Relaxed crystal structures

Cd3Mn2O5 (C2/m), relaxed in r2SCAN+U:
{"group": "C2/m", "cell": {"a": 10.279, "b": 4.624, "c": 7.291, "beta": 134.87}, "sites": [["Cd", "2a", 0, 0, 0], ["Cd", "4i", 0.1966, 0, 0.7981], ["Mn", "4i", 0.3983, 0, 0.5992], ["O", "2b", 0, 0.5, 0], ["O", "4i", 0.1118, 0, 0.4056], ["O", "4i", 0.3175, 0, 0.2203]]}

MnO2 (Pa-3), relaxed in r2SCAN+U:
{"group": "Pa-3", "cell": {"a": 5.059}, "sites": [["Mn", "4a", 0, 0, 0], ["O", "8c", 0.4145, 0.4145, 0.4145]]}

CdMn4O5 (I4/m), relaxed in r2SCAN+U:
{"group": "I4/m", "cell": {"a": 7.114, "c": 4.512}, "sites": [["Cd", "2a", 0, 0, 0], ["Mn", "8h", 0.1981, 0.3978, 0], ["O", "2b", 0, 0, 0.5], ["O", "8h", 0.3108, 0.108, 0]]}
